Relaxed structures from a DFT study of these cases:
- C on O's site with added F near the interface of amorphous SiO2 on amorphous InGaZnO4 (model 2)
- C on O's site near the interface of amorphous SiO2 on amorphous InGaZnO4 (model 2)

They can include metastable forms and reference structures, such as a clean host or a free molecule. Learned potentials proposed many of the starting structures, and made any amorphous part.

A periodic cell (CFGa20In20O149Si35Zn20, charge +3), relaxed in r2SCAN:
246
Lattice="11 0 0 0 11 0 0 0 26.7144" pbc="T T T"
In 8.288 5.702 0.006
In 10.909 9.001 0.031
O 1.24 6.879 0.064
O 3.474 9.048 0.144
Zn 8.948 1.031 0.197
O 6.961 1.345 0.229
Zn 10.688 3.37 0.501
O 7.184 3.853 0.481
O 6.601 6.813 0.673
O 6.752 9.397 0.872
O 9.683 10.465 1.003
Zn 5.846 0.061 1.073
Ga 2.473 10.454 1.143
Zn 2.696 7.601 1.209
O 9.723 7.707 1.225
Zn 2.4 2.432 1.635
Zn 10.93 6.237 1.639
O 3.81 6.185 1.695
O 9.575 2.379 1.903
O 1.009 4.019 1.862
O 1.405 9.039 1.861
O 4.153 10.957 1.86
O 9.059 5.248 2.018
O 1.564 0.78 2.18
In 8.444 9.104 2.215
Zn 10.508 0.554 2.452
In 7.811 3.393 2.474
In 5.625 6.552 2.515
O 3.493 3.216 2.944
In 2.724 5.132 3.145
O 1.123 6.596 3.173
O 7.29 7.619 3.309
O 6.624 1.966 3.406
In 0 3.276 3.52
O 6.799 5.007 3.535
Ga 4.459 10.135 3.521
O 8.845 10.692 3.509
Ga 8.488 6.102 3.627
Ga 1.461 8.401 3.666
O 3.378 8.639 3.787
O 6.264 10.146 3.761
Zn 4.787 2.269 3.98
Zn 1.895 0.757 4.346
O 0.101 1.406 4.284
O 4.378 6.106 4.378
Ga 7.329 0.579 4.466
O 9.567 4.315 4.542
O 3.811 0.52 4.561
O 9.618 7.143 4.593
O 0.772 9.817 4.788
O 1.55 4.428 4.938
Zn 6.815 8.571 5.045
Zn 9.985 10.827 5.109
Ga 5.778 5.036 5.206
In 0.044 5.942 5.376
Ga 3.718 7.542 5.46
O 8.701 1.253 5.648
O 4.618 3.543 5.574
O 1.722 7.526 5.595
O 6.578 6.61 5.998
O 5.002 8.885 5.966
Ga 2.803 3.546 6.058
O 8.165 9.61 6.064
O 6.206 0.923 6.208
O 2.286 1.762 6.249
O 7.152 4.129 6.238
In 9.105 3.191 6.355
Ga 1.309 9.172 6.462
In 4.408 10.932 6.551
O 9.616 5.389 7.126
O 3.902 6.681 7.129
F 0.01 10.978 7.088
Zn 6.15 2.699 7.154
Ga 7.723 5.72 7.181
O 2.686 9.938 7.311
Zn 7.852 0.455 7.35
Ga 0.951 1.571 7.493
O 10.87 3.022 7.479
Zn 5.542 7.672 7.612
Ga 8.555 8.776 7.596
O 2.756 4.059 7.811
O 0.454 8.36 7.962
O 8.067 2.299 8.106
C 10.26 8.021 8.197
O 7.59 7.369 8.311
Ga 2.994 5.811 8.443
O 4.398 0.682 8.577
Zn 10.963 4.622 8.571
Zn 3.344 2.506 8.859
O 5.392 3.09 8.859
O 7.216 5.019 8.941
O 8.238 10.145 8.857
O 5.35 8.908 9.047
O 1.272 5.907 9.094
O 1.675 1.369 9.16
O 10.1 7.28 9.245
In 3.498 9.842 9.277
Ga 8.603 2.767 9.79
O 4.28 5.878 9.797
Ga 8.451 6.117 9.762
Ga 5.618 4.608 9.886
O 2.649 7.985 9.951
O 9.949 1.513 10.11
O 9.497 4.506 10.154
Ga 0.889 7.409 10.182
Zn 9.657 10.6 10.187
In 5.349 1.458 10.361
In 6.878 9.033 10.42
Ga 0.664 1.958 10.58
O 0.103 9.22 10.746
O 3.865 2.902 10.777
O 1.062 3.708 10.99
O 7.354 2.231 11.086
O 3.4 10.744 11.149
Ga 3.856 7.17 11.236
O 8.132 7.219 11.168
O 5.984 10.772 11.381
O 6.094 4.892 11.643
Ga 2.765 3.974 11.692
O 8.51 9.876 11.661
Zn 10.627 4.741 11.855
O 0.182 6.684 11.869
O 5.501 7.974 11.869
In 1.598 10.124 11.933
O 0.806 1.069 12.169
O 3.044 5.755 12.253
In 9.726 8.291 12.34
O 2.948 8.36 12.522
In 7.489 0.512 12.625
Zn 6.963 3.505 12.636
In 6.847 6.492 12.787
In 4.444 9.828 12.837
Zn 1.576 7.178 13.265
O 2.685 3.446 13.446
O 8.147 4.823 13.498
O 6.154 2.06 13.55
O 10.472 3.746 13.595
O 0.418 8.931 13.592
O 9.07 0.863 13.819
In 0.976 2.198 13.872
O 8.422 7.534 13.862
O 2.444 10.592 13.916
O 5.755 10.673 14.191
In 3.508 5.122 14.304
O 5.336 6.238 14.356
Si 9.234 4.231 14.578
Si 1.206 9.913 14.688
Si 5.625 1.182 14.825
O 0.176 0.11 15.065
Si 9.536 0.09 15.136
O 2.175 6.581 15.09
O 8.918 9.615 15.207
O 4.126 1.574 15.271
O 8.441 3.09 15.39
Si 8.267 8.167 15.365
O 4.101 8.233 15.644
O 1.608 2.567 15.724
O 9.831 5.209 15.733
Si 5.367 7.223 15.684
O 6.678 8.128 15.676
O 1.583 9.031 15.97
O 6.608 1.375 16.096
Si 2.601 7.794 16.135
Si 3.126 2.47 16.166
O 3.877 4.022 16.177
O 9.166 0.83 16.507
Si 8.052 1.987 16.508
O 8.973 7.428 16.593
O 5.171 6.206 16.924
Si 9.393 5.958 17.119
Si 4.67 4.763 17.456
O 3.103 1.978 17.682
O 2.643 7.422 17.683
O 5.926 3.888 17.885
O 8.156 5.226 17.864
O 8.111 2.588 17.991
O 10.565 6.14 18.203
O 0.687 0.782 18.399
Si 7.421 3.937 18.518
O 3.634 4.864 18.658
Si 1.955 1.765 18.797
Si 2.591 7.881 19.244
O 9.809 9.754 19.243
O 1.336 3.175 19.283
O 2.981 9.43 19.447
Si 10.798 0.032 19.549
Si 10.854 6.531 19.759
O 1.127 7.514 19.789
O 2.836 1.061 19.962
O 7.402 3.909 20.122
O 3.633 7.018 20.11
Si 3.771 5.42 20.186
O 9.867 1.107 20.355
O 9.674 7.406 20.454
Si 2.508 10.577 20.502
O 0.106 5.139 20.566
Si 9.25 8.962 20.591
O 0.911 10.469 20.598
Si 1.222 3.964 20.689
O 5.226 5.161 20.751
O 7.655 8.994 20.946
O 2.633 4.682 21.051
Si 6.488 4.407 21.365
Si 9.32 0.552 21.785
O 0.941 2.839 21.824
O 9.767 9.947 21.834
O 7.697 0.481 21.895
O 3.128 10.446 21.96
O 7.32 5.463 22.222
Si 7.176 9.945 22.196
O 5.917 3.178 22.252
O 5.587 9.769 22.302
O 9.956 1.48 22.948
Si 4.344 10.526 22.983
Si 0.39 2.196 23.184
O 4.858 1.008 23.359
O 9.581 4.901 23.404
O 8.833 7.332 23.372
Si 8.235 5.824 23.484
Si 5.312 2.526 23.576
O 7.771 9.652 23.694
O 1.292 1.109 24.021
O 3.952 3.257 24.162
O 0.415 3.381 24.289
O 3.785 9.836 24.336
O 0.89 5.926 24.36
Si 8.816 8.61 24.355
Si 10.725 4.809 24.504
O 6.445 2.666 24.752
O 10.24 9.155 24.832
O 7.48 5.556 24.862
O 3.099 7.278 24.943
O 5.5 8.272 25.425
Si 3.924 8.617 25.36
Si 2.01 6.213 25.483
Si 1.13 1.137 25.634
Si 3.435 3.368 25.679
O 8.099 8.096 25.762
O 2.735 4.801 25.929
O 10.168 4.845 26.066
O 10.704 1.691 26.204
O 2.332 2.213 26.23
O 1.433 10.688 26.299
Si 6.322 2.765 26.354
Si 6.669 8.181 26.5
O 4.713 3.004 26.665

A periodic cell (CFGa20In20O149Si35Zn20, net moment 1 μB), relaxed in r2SCAN:
246
Lattice="11 0 0 0 11 0 0 0 26.7144" pbc="T T T"
O 7.075 1.458 0.129
In 8.466 5.819 0.052
O 3.613 9.023 0.103
Zn 9.105 1.153 0.231
Zn 10.807 3.511 0.53
O 7.315 3.959 0.476
O 6.769 6.934 0.725
O 6.887 9.503 0.876
Zn 5.99 0.193 0.973
Ga 2.653 10.491 1.041
O 9.828 10.534 0.98
Zn 2.751 7.507 1.145
O 9.806 7.791 1.198
Zn 2.469 2.543 1.638
O 4.051 6.225 1.649
O 1.542 9.135 1.712
O 4.328 0.005 1.776
O 9.649 2.417 1.784
O 1.129 4.053 1.905
O 9.145 5.327 2.025
O 1.729 0.84 2.059
In 8.581 9.199 2.241
Zn 10.796 6.551 2.254
Zn 10.68 0.67 2.413
In 7.951 3.457 2.516
In 5.784 6.724 2.591
O 3.636 3.275 2.919
O 1.575 6.792 2.908
In 2.948 5.197 3.126
O 6.697 1.995 3.309
O 7.552 7.675 3.459
Ga 1.771 8.571 3.506
Ga 4.696 10.26 3.462
In 0.079 3.53 3.621
O 6.816 5.092 3.602
O 9.045 10.757 3.558
O 3.673 8.736 3.672
Ga 8.553 5.99 3.762
O 6.492 10.187 3.786
Zn 4.928 2.406 4.018
Zn 2.067 0.883 4.118
O 0.272 1.601 4.195
O 9.212 4.074 4.318
O 10.121 6.825 4.257
Ga 7.46 0.687 4.392
O 4.522 6.263 4.392
O 1.119 10.07 4.396
O 3.971 0.633 4.466
O 1.644 4.554 4.947
Zn 10.168 0.107 5.122
Zn 7.113 8.721 5.214
Ga 5.825 5.187 5.321
Ga 3.855 7.755 5.422
O 1.836 7.841 5.47
O 8.705 1.313 5.643
O 4.648 3.662 5.592
In 0.4 6.188 5.737
O 5.186 9.035 5.945
Ga 2.842 3.586 6.102
O 6.788 6.797 6.126
O 6.242 1.036 6.21
Ga 1.389 9.59 6.177
O 2.464 1.767 6.307
In 9.041 3.239 6.333
O 7.124 4.277 6.379
In 4.423 0.105 6.509
O 8.416 9.579 6.47
O 0.156 10.841 6.784
O 9.67 5.286 6.888
O 4.104 6.684 6.969
O 2.894 9.789 7.14
Zn 6.187 2.766 7.23
Zn 7.822 0.38 7.336
O 10.906 2.942 7.304
Ga 7.92 5.885 7.287
Ga 0.941 1.433 7.369
Zn 5.68 7.786 7.482
O 1.212 6.226 7.72
O 2.76 4.132 7.869
O 8.046 2.268 8.137
Ga 9.1 9.019 8.108
Zn 0.092 4.559 8.291
Ga 3.09 5.965 8.281
O 8.485 7.307 8.463
O 4.414 0.54 8.606
Zn 3.31 2.521 8.869
O 5.383 3.051 8.957
O 7.199 5.244 8.958
F 0.909 9.858 8.983
O 1.637 1.457 9.069
O 5.288 8.563 9.127
In 3.479 9.639 9.14
O 7.967 10.178 9.13
Ga 0.659 7.18 9.248
C 10.829 8.941 9.299
O 2.513 7.516 9.624
O 4.212 5.707 9.781
O 10.569 5.771 9.763
Ga 8.479 2.61 9.883
Ga 5.694 4.631 9.863
Ga 8.667 5.918 9.939
O 9.913 1.468 10.115
In 5.285 1.321 10.36
Ga 0.646 1.903 10.532
In 6.767 8.867 10.523
Zn 9.198 10.788 10.549
O 10.583 9.28 10.654
O 3.666 2.566 10.836
O 8.842 4.169 10.809
O 0.99 3.649 11.029
O 3.17 10.447 10.996
O 7.248 1.871 11.133
Ga 3.686 6.995 11.14
O 8.002 7.091 11.225
O 5.738 10.577 11.447
Ga 2.723 3.81 11.702
O 5.944 4.691 11.695
In 1.362 9.98 11.786
Zn 10.477 4.634 11.859
O 5.291 7.801 11.917
O 8.281 9.707 11.923
O 0.747 0.98 12.129
O 2.971 5.603 12.237
O 2.662 8.192 12.32
Zn 7.07 3.344 12.526
O 10.753 6.424 12.527
In 9.509 8.066 12.486
In 7.203 0.305 12.791
In 6.703 6.305 12.798
In 4.22 9.67 12.776
Zn 1.411 6.975 13.177
O 0.236 9.037 13.424
O 2.63 3.343 13.487
O 6.078 2.025 13.624
O 10.325 3.529 13.676
O 7.983 4.68 13.653
O 2.372 10.468 13.837
O 8.854 0.743 13.906
In 0.89 2.123 13.862
O 8.117 7.435 13.98
O 5.542 10.609 14.201
In 3.45 5.065 14.267
O 5.248 6.218 14.425
Si 9.142 4.105 14.647
Si 1.077 9.871 14.573
Si 5.502 1.124 14.849
O 0.084 0.083 15.044
O 2.104 6.495 15.074
Si 9.436 10.986 15.173
O 4.015 1.532 15.299
O 8.913 9.465 15.281
Si 8.094 8.097 15.455
O 8.39 3.011 15.572
O 3.961 8.229 15.6
O 1.517 2.514 15.748
O 9.795 5.138 15.745
Si 5.244 7.24 15.714
O 6.519 8.193 15.841
O 1.388 8.927 15.838
O 6.498 1.244 16.134
Si 2.465 7.75 16.063
Si 3.039 2.466 16.162
O 3.806 4.012 16.184
O 9.059 0.682 16.576
Si 7.941 1.844 16.578
O 8.779 7.304 16.666
O 5.047 6.235 16.971
Si 9.362 5.874 17.123
Si 4.619 4.752 17.445
O 2.527 7.472 17.64
O 3.095 2.003 17.691
O 5.902 3.902 17.842
O 8.229 5.052 17.922
O 7.934 2.4 18.092
O 10.551 6.17 18.178
O 0.704 0.805 18.411
Si 7.372 3.837 18.533
O 3.635 4.827 18.696
Si 1.961 1.799 18.808
Si 2.554 7.919 19.198
O 9.843 9.781 19.25
O 1.347 3.218 19.269
O 2.966 9.464 19.43
Si 10.826 0.057 19.564
Si 10.838 6.558 19.732
O 1.107 7.549 19.792
O 2.847 1.098 19.973
O 3.623 7.056 20.029
O 7.341 3.917 20.133
Si 3.777 5.466 20.187
O 9.906 1.141 20.363
O 9.661 7.431 20.437
O 0.1 5.169 20.539
Si 2.535 10.608 20.51
Si 9.271 8.995 20.596
O 0.939 10.501 20.618
Si 1.229 4.009 20.675
O 5.227 5.272 20.797
O 7.68 9.059 20.946
O 2.625 4.751 21.056
Si 6.488 4.477 21.385
Si 9.38 0.593 21.804
O 0.962 2.858 21.775
O 9.805 9.979 21.831
O 7.758 0.547 21.898
O 3.188 10.48 21.953
O 5.907 3.231 22.224
Si 7.232 10.016 22.209
O 7.359 5.494 22.25
O 5.643 9.868 22.283
O 10.035 1.504 22.959
Si 4.401 10.606 22.988
Si 0.464 2.25 23.176
O 8.86 7.421 23.333
O 4.889 1.095 23.361
O 9.666 5.007 23.361
Si 8.304 5.896 23.495
Si 5.354 2.615 23.586
O 7.838 9.729 23.694
O 1.415 1.203 23.985
O 4.013 3.376 24.142
O 0.493 3.469 24.219
O 1.015 5.989 24.213
Si 8.905 8.686 24.346
O 3.907 9.899 24.34
Si 10.827 4.904 24.455
O 6.519 2.795 24.711
O 3.306 7.32 24.757
O 10.342 9.215 24.783
O 7.607 5.646 24.899
Si 2.127 6.358 25.331
Si 4.076 8.641 25.326
O 5.664 8.341 25.404
Si 1.276 1.242 25.615
Si 3.53 3.517 25.674
O 8.223 8.188 25.759
O 2.811 4.946 25.877
O 10.295 4.934 26.005
O 10.861 1.805 26.169
O 2.459 2.339 26.189
O 1.617 10.78 26.206
Si 6.443 2.908 26.331
O 1.369 7.141 26.524
Si 6.804 8.273 26.522
O 4.831 3.17 26.626
In 0.065 9.034 26.708

A periodic cell (CFGa20In20O149Si35Zn20, charge +2, net moment 1 μB), relaxed in r2SCAN:
246
Lattice="11 0 0 0 11 0 0 0 26.7144" pbc="T T T"
In 8.334 5.747 0.041
O 1.252 6.896 0.036
In 10.924 8.981 0.012
O 3.456 9.031 0.141
Zn 8.959 1.023 0.22
O 6.971 1.359 0.215
Zn 10.682 3.361 0.497
O 7.193 3.876 0.476
O 6.627 6.842 0.672
O 6.764 9.418 0.886
O 9.7 10.437 1
Zn 5.875 0.095 1.114
O 9.7 7.646 1.149
Ga 2.471 10.449 1.131
Zn 2.686 7.585 1.24
Zn 2.382 2.434 1.638
O 3.842 6.18 1.675
Zn 10.944 6.222 1.652
O 1.002 4.013 1.845
O 1.383 9.047 1.845
O 4.155 10.957 1.841
O 9.564 2.355 1.877
O 9.079 5.223 2.034
O 1.562 0.775 2.166
In 8.468 9.067 2.215
Zn 10.512 0.55 2.449
In 7.81 3.382 2.471
In 5.646 6.553 2.515
O 3.527 3.221 2.896
In 2.751 5.127 3.133
O 1.192 6.612 3.103
O 7.322 7.596 3.329
O 6.615 1.93 3.369
In 10.994 3.306 3.528
O 6.798 4.994 3.541
Ga 4.45 10.132 3.502
O 8.844 10.672 3.503
Ga 8.517 6.059 3.662
Ga 1.456 8.402 3.66
O 3.378 8.637 3.758
O 6.254 10.128 3.757
Zn 4.784 2.261 3.959
Zn 1.882 0.75 4.336
O 0.092 1.419 4.271
O 4.38 6.106 4.379
O 3.8 0.52 4.541
Ga 7.322 0.56 4.451
O 9.517 4.305 4.548
O 9.69 7.131 4.549
O 0.772 9.834 4.778
O 1.551 4.41 4.911
Zn 6.798 8.56 5.043
Zn 9.992 10.84 5.096
Ga 5.768 5.027 5.204
In 0.046 5.93 5.461
Ga 3.708 7.541 5.45
O 8.687 1.234 5.643
O 4.61 3.525 5.561
O 1.73 7.548 5.571
Ga 2.793 3.531 6.043
O 6.559 6.599 6.027
O 4.984 8.881 5.968
O 8.138 9.588 6.08
O 6.191 0.905 6.197
O 2.285 1.743 6.257
O 7.125 4.113 6.252
In 9.083 3.174 6.358
Ga 1.297 9.177 6.454
In 4.38 10.934 6.533
Zn 6.12 2.674 7.135
O 3.877 6.686 7.133
F 10.995 10.97 7.1
O 9.562 5.369 7.171
Ga 7.673 5.688 7.222
Zn 7.834 0.429 7.338
O 2.665 9.945 7.317
Ga 0.944 1.563 7.497
O 10.855 3.009 7.483
Zn 5.517 7.673 7.612
Ga 8.539 8.75 7.603
O 2.747 4.048 7.802
O 0.445 8.346 7.954
O 8.052 2.272 8.108
C 10.253 8.014 8.202
Ga 2.98 5.796 8.436
O 7.574 7.356 8.351
O 4.388 0.673 8.573
Zn 10.945 4.62 8.563
O 5.383 3.073 8.844
Zn 3.343 2.503 8.852
O 8.232 10.127 8.865
O 7.184 4.997 8.988
O 1.265 5.89 9.114
O 5.331 8.892 9.063
O 1.67 1.375 9.171
O 10.098 7.282 9.258
In 3.486 9.841 9.273
Ga 8.59 2.766 9.783
O 4.258 5.869 9.805
Ga 8.44 6.106 9.769
Ga 5.572 4.573 9.918
O 2.635 7.992 9.967
O 9.932 1.508 10.129
O 9.491 4.498 10.167
Ga 0.882 7.401 10.187
Zn 9.658 10.589 10.179
In 5.345 1.442 10.345
In 6.881 9.02 10.413
Ga 0.649 1.955 10.585
O 3.905 2.957 10.773
O 0.102 9.218 10.756
O 1.059 3.696 11.024
O 7.344 2.234 11.091
Ga 3.853 7.173 11.231
O 8.136 7.206 11.186
O 3.405 10.757 11.15
O 5.992 10.767 11.384
Ga 2.765 3.983 11.697
O 6.055 4.891 11.677
O 8.513 9.872 11.668
Zn 10.617 4.739 11.857
O 0.178 6.68 11.883
O 5.5 7.97 11.874
In 1.605 10.122 11.932
O 0.802 1.064 12.176
O 3.032 5.766 12.265
In 9.726 8.288 12.344
O 2.954 8.368 12.533
In 7.506 0.521 12.608
Zn 6.953 3.505 12.637
In 6.845 6.492 12.79
In 4.46 9.832 12.824
Zn 1.579 7.181 13.264
O 2.705 3.446 13.453
O 8.144 4.819 13.511
O 6.175 2.051 13.566
O 10.471 3.739 13.608
O 0.418 8.928 13.606
O 9.064 0.866 13.838
In 0.989 2.202 13.867
O 8.418 7.537 13.878
O 2.44 10.602 13.921
O 5.753 10.663 14.206
In 3.521 5.133 14.299
O 5.344 6.249 14.375
Si 9.233 4.227 14.585
Si 1.207 9.917 14.691
Si 5.637 1.172 14.831
O 0.176 0.11 15.079
Si 9.538 0.093 15.149
O 2.184 6.586 15.1
O 8.921 9.618 15.233
O 4.139 1.579 15.274
O 8.44 3.097 15.413
Si 8.268 8.171 15.378
O 1.619 2.57 15.725
O 9.835 5.209 15.737
Si 5.372 7.232 15.701
O 6.682 8.138 15.706
O 4.107 8.241 15.667
O 1.589 9.039 15.978
O 6.612 1.366 16.112
Si 2.604 7.8 16.141
Si 3.138 2.477 16.16
O 3.889 4.03 16.179
O 9.173 0.834 16.523
Si 8.053 1.986 16.521
O 8.977 7.428 16.605
O 5.18 6.214 16.943
Si 9.402 5.958 17.122
Si 4.678 4.768 17.46
O 3.119 1.987 17.679
O 2.64 7.426 17.692
O 5.932 3.895 17.899
O 8.171 5.223 17.876
O 8.107 2.583 18.008
O 10.579 6.143 18.201
O 0.704 0.783 18.387
Si 7.428 3.94 18.53
O 3.639 4.866 18.662
Si 1.968 1.771 18.788
O 9.825 9.755 19.226
O 1.344 3.18 19.273
Si 2.596 7.885 19.251
Si 10.811 0.035 19.535
O 2.991 9.433 19.456
Si 10.861 6.534 19.758
O 1.132 7.52 19.8
O 2.847 1.067 19.954
O 7.412 3.924 20.135
O 3.637 7.019 20.116
Si 3.777 5.421 20.19
O 9.875 1.113 20.329
O 9.676 7.41 20.443
Si 2.518 10.587 20.503
O 0.113 5.141 20.561
Si 9.254 8.969 20.575
O 0.92 10.479 20.59
Si 1.227 3.963 20.684
O 5.232 5.166 20.755
O 7.658 9.006 20.921
O 2.637 4.681 21.051
Si 6.492 4.41 21.378
O 7.696 0.494 21.849
Si 9.32 0.563 21.759
O 0.944 2.831 21.807
O 9.771 9.959 21.81
O 3.136 10.468 21.961
O 5.913 3.17 22.242
Si 7.178 9.961 22.171
O 7.308 5.46 22.253
O 5.59 9.778 22.283
O 9.952 1.488 22.923
Si 4.354 10.53 22.988
Si 0.389 2.197 23.172
O 4.88 1.004 23.372
O 9.593 4.935 23.395
O 8.812 7.361 23.352
Si 8.241 5.846 23.5
Si 5.322 2.53 23.581
O 7.786 9.69 23.663
O 1.29 1.109 24.003
O 3.957 3.257 24.152
O 0.411 3.387 24.265
O 0.908 5.926 24.342
Si 8.817 8.639 24.34
O 3.788 9.83 24.329
Si 10.735 4.819 24.498
O 6.461 2.692 24.743
O 10.252 9.161 24.807
O 7.517 5.588 24.892
O 3.122 7.272 24.916
O 5.505 8.294 25.432
Si 3.925 8.615 25.364
Si 2.026 6.219 25.47
Si 1.137 1.136 25.622
Si 3.443 3.37 25.674
O 8.092 8.158 25.743
O 2.745 4.805 25.915
O 10.185 4.843 26.056
O 10.708 1.686 26.183
O 2.338 2.215 26.207
O 1.446 10.688 26.276
Si 6.339 2.786 26.351
Si 6.676 8.213 26.506
O 4.725 3.01 26.648

A periodic cell (CFGa20In20O149Si35Zn20, charge +1), relaxed in r2SCAN:
246
Lattice="11 0 0 0 11 0 0 0 26.7144" pbc="T T T"
In 8.452 5.797 0.029
In 0.071 9.046 0.002
O 3.628 9.032 0.115
Zn 9.112 1.167 0.235
O 7.082 1.459 0.159
Zn 10.824 3.523 0.518
O 7.316 3.953 0.487
O 6.771 6.92 0.734
Zn 5.983 0.167 0.941
O 6.892 9.488 0.88
Ga 2.662 10.498 1.046
O 9.831 10.553 0.993
Zn 2.762 7.517 1.14
O 9.824 7.828 1.237
Zn 2.487 2.549 1.624
O 4.051 6.23 1.658
O 1.555 9.14 1.721
O 4.337 0.013 1.783
O 9.673 2.442 1.808
O 1.141 4.07 1.908
O 9.15 5.343 2.019
O 1.744 0.849 2.072
Zn 10.809 6.557 2.24
In 8.58 9.217 2.245
Zn 10.701 0.668 2.411
In 7.955 3.465 2.518
In 5.791 6.718 2.591
O 1.575 6.795 2.927
O 3.614 3.271 2.951
In 2.941 5.199 3.122
O 6.708 2.023 3.346
O 7.553 7.681 3.464
Ga 1.774 8.578 3.507
Ga 4.703 10.271 3.466
In 0.065 3.515 3.584
O 6.827 5.099 3.606
O 9.046 10.765 3.569
O 3.675 8.748 3.69
Ga 8.562 6.003 3.751
O 6.499 10.197 3.79
Zn 4.932 2.415 4.032
Zn 2.082 0.904 4.126
O 0.278 1.607 4.2
O 9.228 4.085 4.317
O 10.127 6.827 4.264
Ga 7.467 0.695 4.404
O 4.526 6.271 4.389
O 1.128 10.083 4.392
O 3.984 0.636 4.482
O 1.626 4.56 4.944
Zn 10.176 0.112 5.122
Zn 7.121 8.726 5.215
Ga 5.826 5.194 5.322
Ga 3.86 7.764 5.421
O 1.823 7.854 5.475
O 4.638 3.682 5.596
O 8.717 1.318 5.653
In 0.399 6.189 5.734
O 5.202 9.036 5.947
Ga 2.832 3.601 6.099
O 6.786 6.795 6.127
O 6.256 1.042 6.215
Ga 1.41 9.611 6.167
O 2.457 1.785 6.292
In 9.044 3.246 6.328
O 7.127 4.276 6.37
In 4.451 0.095 6.516
O 8.428 9.582 6.463
O 0.171 10.847 6.778
O 9.673 5.294 6.871
O 4.097 6.691 6.96
O 2.913 9.785 7.13
Zn 6.201 2.771 7.239
Zn 7.837 0.387 7.348
O 10.908 2.951 7.292
Ga 7.924 5.885 7.285
Ga 0.945 1.444 7.363
Zn 5.684 7.78 7.483
O 1.202 6.239 7.699
O 2.741 4.149 7.865
O 8.052 2.28 8.136
Ga 9.096 9.02 8.107
Zn 0.099 4.556 8.29
Ga 3.086 5.982 8.28
O 8.48 7.309 8.455
O 4.42 0.534 8.603
Zn 3.304 2.544 8.873
O 5.37 3.053 8.947
O 7.205 5.234 8.948
F 0.925 9.846 8.957
O 1.639 1.467 9.059
O 5.287 8.567 9.118
In 3.478 9.638 9.139
O 7.965 10.184 9.12
Ga 0.649 7.179 9.242
C 10.832 8.945 9.287
O 2.507 7.499 9.607
O 10.565 5.768 9.737
O 4.223 5.714 9.766
Ga 8.478 2.611 9.888
Ga 5.696 4.63 9.857
Ga 8.666 5.913 9.94
O 9.913 1.467 10.099
In 5.274 1.32 10.364
Ga 0.643 1.907 10.526
In 6.761 8.864 10.523
Zn 9.194 10.792 10.549
O 10.587 9.295 10.635
O 3.664 2.572 10.832
O 8.851 4.169 10.8
O 0.988 3.657 11.003
O 3.164 10.446 10.986
O 7.238 1.87 11.124
Ga 3.686 6.983 11.141
O 7.998 7.09 11.215
O 5.729 10.573 11.44
Ga 2.711 3.805 11.705
O 5.951 4.687 11.682
In 1.358 9.984 11.786
Zn 10.475 4.623 11.872
O 5.291 7.797 11.907
O 8.276 9.704 11.908
O 0.747 0.987 12.122
O 2.976 5.595 12.233
O 2.66 8.187 12.299
Zn 7.052 3.333 12.538
O 10.761 6.432 12.484
In 9.504 8.065 12.486
In 7.192 0.295 12.792
In 6.7 6.297 12.798
In 4.213 9.66 12.777
Zn 1.405 6.981 13.179
O 0.236 9.027 13.414
O 2.608 3.34 13.483
O 6.056 2.01 13.609
O 7.981 4.674 13.639
O 10.322 3.53 13.668
O 2.366 10.459 13.822
O 8.854 0.739 13.881
In 0.876 2.113 13.872
O 8.115 7.425 13.968
O 5.53 10.6 14.192
In 3.434 5.055 14.276
O 5.236 6.207 14.409
Si 9.136 4.101 14.644
Si 1.072 9.865 14.568
Si 5.486 1.116 14.845
O 0.077 0.08 15.024
O 2.092 6.496 15.063
O 8.903 9.461 15.25
Si 9.427 10.982 15.155
O 4 1.524 15.293
Si 8.089 8.09 15.445
O 8.379 2.999 15.552
O 3.955 8.221 15.578
O 9.785 5.133 15.74
Si 5.236 7.23 15.701
O 1.507 2.506 15.75
O 6.513 8.181 15.82
O 1.384 8.925 15.832
O 6.49 1.237 16.119
Si 2.461 7.748 16.06
Si 3.028 2.455 16.169
O 3.792 4.003 16.182
O 9.049 0.675 16.556
Si 7.932 1.838 16.568
O 8.781 7.304 16.653
O 5.036 6.225 16.955
Si 9.354 5.872 17.121
Si 4.611 4.745 17.443
O 2.53 7.473 17.634
O 3.087 1.991 17.695
O 5.895 3.892 17.828
O 8.212 5.052 17.908
O 7.932 2.397 18.078
O 10.539 6.166 18.179
O 0.697 0.801 18.424
Si 7.363 3.832 18.524
O 3.633 4.824 18.696
Si 1.957 1.792 18.819
Si 2.552 7.917 19.196
O 1.347 3.214 19.276
O 9.835 9.781 19.266
O 2.961 9.461 19.429
Si 10.822 0.054 19.58
Si 10.833 6.555 19.733
O 1.105 7.543 19.782
O 2.845 1.092 19.983
O 3.623 7.054 20.024
O 7.332 3.908 20.123
Si 3.775 5.464 20.187
O 9.906 1.137 20.385
O 9.661 7.428 20.446
O 0.096 5.166 20.54
Si 2.533 10.6 20.516
Si 9.27 8.99 20.611
O 0.937 10.495 20.63
Si 1.228 4.01 20.679
O 5.224 5.267 20.8
O 7.681 9.052 20.968
O 2.623 4.754 21.059
Si 6.491 4.478 21.378
Si 9.384 0.586 21.825
O 0.962 2.865 21.787
O 7.762 0.54 21.933
O 9.805 9.971 21.852
O 3.187 10.465 21.959
O 5.924 3.24 22.24
O 7.373 5.499 22.23
Si 7.234 10.007 22.23
O 5.646 9.864 22.305
O 10.044 1.498 22.981
Si 4.399 10.607 22.991
Si 0.469 2.252 23.184
O 8.881 7.405 23.349
O 4.876 1.102 23.356
O 9.667 4.989 23.364
Si 8.307 5.885 23.485
Si 5.355 2.614 23.588
O 7.833 9.707 23.719
O 1.424 1.207 23.998
O 4.021 3.384 24.154
O 0.501 3.467 24.238
O 1.014 5.993 24.224
Si 8.912 8.672 24.357
O 3.913 9.91 24.356
Si 10.831 4.903 24.455
O 6.514 2.772 24.728
O 3.303 7.327 24.776
O 10.34 9.218 24.803
O 7.594 5.624 24.883
Si 2.124 6.361 25.341
Si 4.082 8.647 25.331
O 5.669 8.334 25.413
Si 1.281 1.248 25.623
Si 3.535 3.524 25.681
O 8.236 8.152 25.774
O 2.81 4.951 25.894
O 10.294 4.941 26.008
O 10.869 1.81 26.191
O 2.464 2.345 26.207
O 1.618 10.786 26.222
Si 6.439 2.9 26.342
O 1.367 7.14 26.542
Si 6.811 8.255 26.524
O 4.83 3.174 26.645
